Relaxed structures: P63/mmc Co(0001) on R-3c GaF3(0001)

8 cells of Co(0001) on 2 of GaF3(0001), with [11-20] along [11-20]; the film is strained by −2.1% and −2.1% in the plane and +2.3% along its normal. The learned potential PET-MAD placed the film on the substrate, for up to three pairs of terminations. DFT then relaxed up to 6 Å on each side of the interface, with the rest of the substrate held and the rest of the film rigid, and the same atoms of each slab alone.

The interface (Co48F54Ga18), relaxed in r2SCAN+rVV10:
120
Lattice="-2.4146 4.1822 0 -7.2437 -4.1822 0 0 0 46.08" pbc="T T F"
F -2.761 1.756 6.697
Ga -2.942 1.624 8.399
F -6.285 -0.956 8.94
F -4.866 1.696 8.859
F -3.13 -0.043 9.147
F -1.159 1.669 9.138
F -3.103 3.182 9.403
Ga -7.276 -1.469 10.257
Ga -2.387 -1.306 10.296
F -6.594 -2.882 11.258
F -3.976 -1.255 11.289
F -8.738 -1.246 11.402
F -6.412 -0.147 11.399
F -4.171 1.428 11.365
F -1.612 -0.072 11.502
Ga -4.849 0.008 12.428
Ga -0.009 0.009 12.489
F -5.455 -1.404 13.536
F -5.721 1.26 13.55
F -8.13 0.139 13.56
F -3.324 0.142 13.552
F -0.863 1.294 13.572
F -3.064 2.785 13.559
Ga -4.829 -2.788 14.658
Ga -2.415 1.394 14.658
F -6.365 -2.66 15.757
F -3.95 -1.522 15.757
F -6.586 0 15.757
F -1.757 0 15.757
F -3.951 1.522 15.757
F -1.536 2.66 15.757
Ga -7.244 -1.394 16.855
Ga -2.415 -1.394 16.855
F -7.901 -2.788 17.954
F -5.708 -1.266 17.954
F -8.122 -0.128 17.954
F -3.293 -0.128 17.954
F -5.487 1.394 17.954
F -3.293 2.916 17.954
Ga -4.829 0 19.053
Ga 0 0 19.053
F -6.365 -2.916 20.152
F -4.172 -1.394 20.152
F -6.365 0.128 20.152
F -1.536 0.128 20.152
F -3.951 1.266 20.152
F -1.757 2.788 20.152
Ga -4.829 -2.788 21.251
Ga -2.415 1.394 21.251
F -8.098 -2.635 22.311
F -5.684 -1.475 22.316
F -3.069 -0.024 22.333
F -7.889 0.018 22.357
F -5.748 1.503 22.376
F -3.334 2.595 22.371
Ga -7.199 -1.383 23.403
Ga -2.472 -1.409 23.478
F -6.451 -2.789 24.427
F -8.77 -1.281 24.437
F -1.479 -0.082 24.388
F -4.021 -1.245 24.561
F -4.362 1.372 24.617
F -6.443 -0.208 24.701
Ga -9.586 0.039 25.474
Ga -4.903 -0.075 25.792
F -8.042 -2.755 26.424
F -3.14 0.087 26.539
F -3.19 2.855 26.488
F -8.309 0.095 26.851
F -5.264 -1.399 27.092
F -5.55 1.098 27.11
Ga -2.343 1.496 27.442
Co -8.437 0.674 28.742
Co -4.815 -1.358 29.144
Co -5.944 0.754 29.146
Co -7.224 -1.366 29.309
Co -2.335 -1.323 29.347
Co -3.548 0.736 29.449
Co -1.11 0.751 29.445
Co -2.352 2.836 29.454
Co -5.985 -2.071 31.158
Co -3.583 -2.068 31.199
Co -4.817 0.006 31.248
Co -7.212 0.062 31.154
Co -7.158 -4.128 31.314
Co -8.395 -2.053 31.386
Co -2.367 0.021 31.354
Co -3.588 2.135 31.352
Co -4.797 -1.366 33.309
Co -7.192 -1.344 33.313
Co -6.006 0.734 33.307
Co -5.996 -3.443 33.358
Co -2.4 -1.369 33.376
Co -3.601 0.725 33.355
Co -1.176 0.73 33.373
Co -2.385 2.824 33.371
Co -7.207 -4.145 35.343
Co -8.414 -2.054 35.343
Co -6 -2.054 35.343
Co -3.585 -2.054 35.343
Co -7.207 0.037 35.343
Co -4.793 0.037 35.343
Co -2.378 0.037 35.343
Co -3.585 2.128 35.343
Co -6 -3.448 37.391
Co -7.207 -1.357 37.391
Co -4.793 -1.357 37.391
Co -2.378 -1.357 37.391
Co -6 0.734 37.391
Co -3.585 0.734 37.391
Co -1.171 0.734 37.391
Co -2.378 2.825 37.391
Co -7.207 -4.145 39.438
Co -8.414 -2.054 39.438
Co -6 -2.054 39.438
Co -3.585 -2.054 39.438
Co -7.207 0.037 39.438
Co -4.793 0.037 39.438
Co -2.378 0.037 39.438
Co -3.585 2.128 39.438

The strained slab of P63/mmc Co(0001) alone (Co48), relaxed in r2SCAN+rVV10:
48
Lattice="-2.4146 4.1822 0 -7.2437 -4.1822 0 0 0 24" pbc="T T F"
Co -6.01 -3.452 6.973
Co -7.217 -1.361 6.973
Co -4.803 -1.361 6.973
Co -2.388 -1.361 6.973
Co -6.01 0.73 6.973
Co -3.595 0.73 6.973
Co -1.181 0.73 6.973
Co -2.388 2.821 6.973
Co -7.205 -4.142 8.931
Co -8.412 -2.051 8.931
Co -5.997 -2.051 8.931
Co -3.583 -2.051 8.931
Co -7.205 0.04 8.931
Co -4.79 0.04 8.931
Co -2.376 0.04 8.931
Co -3.583 2.131 8.931
Co -6.012 -3.453 11.017
Co -7.219 -1.362 11.017
Co -4.804 -1.362 11.017
Co -2.39 -1.362 11.017
Co -6.012 0.729 11.017
Co -3.597 0.729 11.017
Co -1.183 0.729 11.017
Co -2.39 2.82 11.017
Co -7.214 -4.147 13.024
Co -8.421 -2.056 13.024
Co -6.006 -2.056 13.024
Co -3.592 -2.056 13.024
Co -7.214 0.035 13.024
Co -4.799 0.035 13.024
Co -2.384 0.035 13.024
Co -3.592 2.126 13.024
Co -6.006 -3.45 15.071
Co -7.214 -1.359 15.071
Co -4.799 -1.359 15.071
Co -2.384 -1.359 15.071
Co -6.006 0.732 15.071
Co -3.592 0.732 15.071
Co -1.177 0.732 15.071
Co -2.384 2.823 15.071
Co -7.214 -4.147 17.119
Co -8.421 -2.056 17.119
Co -6.006 -2.056 17.119
Co -3.592 -2.056 17.119
Co -7.214 0.035 17.119
Co -4.799 0.035 17.119
Co -2.384 0.035 17.119
Co -3.592 2.126 17.119

The interface (Co48F54Ga18), relaxed in r2SCAN+rVV10:
120
Lattice="-2.4146 4.1822 0 -7.2437 -4.1822 0 0 0 46.08" pbc="T T F"
F -2.35 1.768 7.035
F -6.231 1.09 7.243
F -6.627 -2.893 7.627
Ga -5.06 -2.871 8.426
Ga -2.309 1.433 8.698
F -3.035 -0.051 9.477
F -7.895 -0.137 9.588
F -3.34 2.666 9.593
F -5.657 -1.535 9.675
F -5.805 1.536 9.695
F -0.857 1.457 9.775
Ga -4.891 2.735 10.723
Ga -7.169 -1.378 10.774
F -8.748 -1.25 11.839
F -1.539 -0.184 11.801
F -4.158 1.381 11.829
F -6.571 -2.794 11.864
F -3.959 -1.239 11.854
F -6.358 -0.098 11.863
Ga -2.424 4.17 12.935
Ga -4.825 0.012 12.957
F -5.487 -1.394 14.037
F -8.122 0.128 14.037
F -3.293 0.128 14.037
F -5.708 1.266 14.037
F -0.879 1.266 14.037
F -3.072 2.788 14.037
Ga -4.829 -2.788 15.136
Ga -2.415 1.394 15.136
F -6.365 -2.66 16.235
F -3.95 -1.522 16.235
F -6.586 0 16.235
F -1.757 0 16.235
F -3.951 1.522 16.235
F -1.536 2.66 16.235
Ga -7.244 -1.394 17.334
Ga -2.415 -1.394 17.334
F -7.901 -2.788 18.433
F -5.708 -1.266 18.433
F -8.122 -0.128 18.433
F -3.293 -0.128 18.433
F -5.487 1.394 18.433
F -3.293 2.916 18.433
Ga -4.829 0 19.532
Ga 0 0 19.532
F -6.365 -2.916 20.63
F -4.172 -1.394 20.63
F -6.365 0.128 20.63
F -1.536 0.128 20.63
F -3.951 1.266 20.63
F -1.757 2.788 20.63
Ga -4.83 -2.767 21.702
Ga -2.415 1.372 21.745
F -8.096 -2.597 22.777
F -5.662 -1.44 22.775
F -7.923 0.04 22.791
F -3.013 -0.05 22.855
F -5.765 1.48 22.865
F -3.349 2.561 22.865
Ga -7.188 -1.3 23.854
Ga -4.881 2.686 23.991
F -6.494 -2.792 24.777
F -8.803 -1.307 24.858
F -1.534 -0.207 25.029
F -3.941 -1.233 25.127
F -6.37 -0.156 25.115
F -4.255 1.399 25.2
Ga -7.164 -4.091 25.841
Ga -4.859 -0.136 26.417
F -5.645 -1.893 26.999
F -8.369 -0.385 27.09
F -0.911 1.032 27.107
Co -3.941 0.041 28.773
Co -5.115 -2.111 28.888
Co -1.502 -0.026 28.903
Co -5.137 2.11 28.937
Co -7.515 -2.149 29
Co -8.696 -0.081 29.044
Co -6.293 0.016 29.012
Co -2.743 2.067 29.027
Co -6.29 -2.809 30.911
Co -5.076 -0.729 30.862
Co -2.693 -0.706 30.875
Co -6.312 1.38 30.937
Co -3.908 1.357 30.9
Co -1.477 1.373 30.906
Co -2.703 3.47 30.942
Co -7.504 -0.725 30.962
Co -7.533 -2.128 32.991
Co -5.117 -2.121 32.986
Co -8.738 -0.03 32.99
Co -6.315 -0.029 32.985
Co -3.911 -0.034 32.975
Co -1.5 -0.033 32.989
Co -5.109 2.065 32.978
Co -2.702 2.059 32.979
Co -6.319 -2.817 34.969
Co -7.526 -0.726 34.969
Co -5.111 -0.726 34.969
Co -2.697 -0.726 34.969
Co -6.319 1.365 34.969
Co -3.904 1.365 34.969
Co -1.489 1.365 34.969
Co -2.697 3.456 34.969
Co -7.526 -2.12 37.017
Co -5.111 -2.12 37.017
Co -8.733 -0.029 37.017
Co -6.319 -0.029 37.017
Co -3.904 -0.029 37.017
Co -1.489 -0.029 37.017
Co -5.111 2.062 37.017
Co -2.697 2.062 37.017
Co -6.319 -2.817 39.064
Co -7.526 -0.726 39.064
Co -5.111 -0.726 39.064
Co -2.697 -0.726 39.064
Co -6.319 1.365 39.064
Co -3.904 1.365 39.064
Co -1.489 1.365 39.064
Co -2.697 3.456 39.064
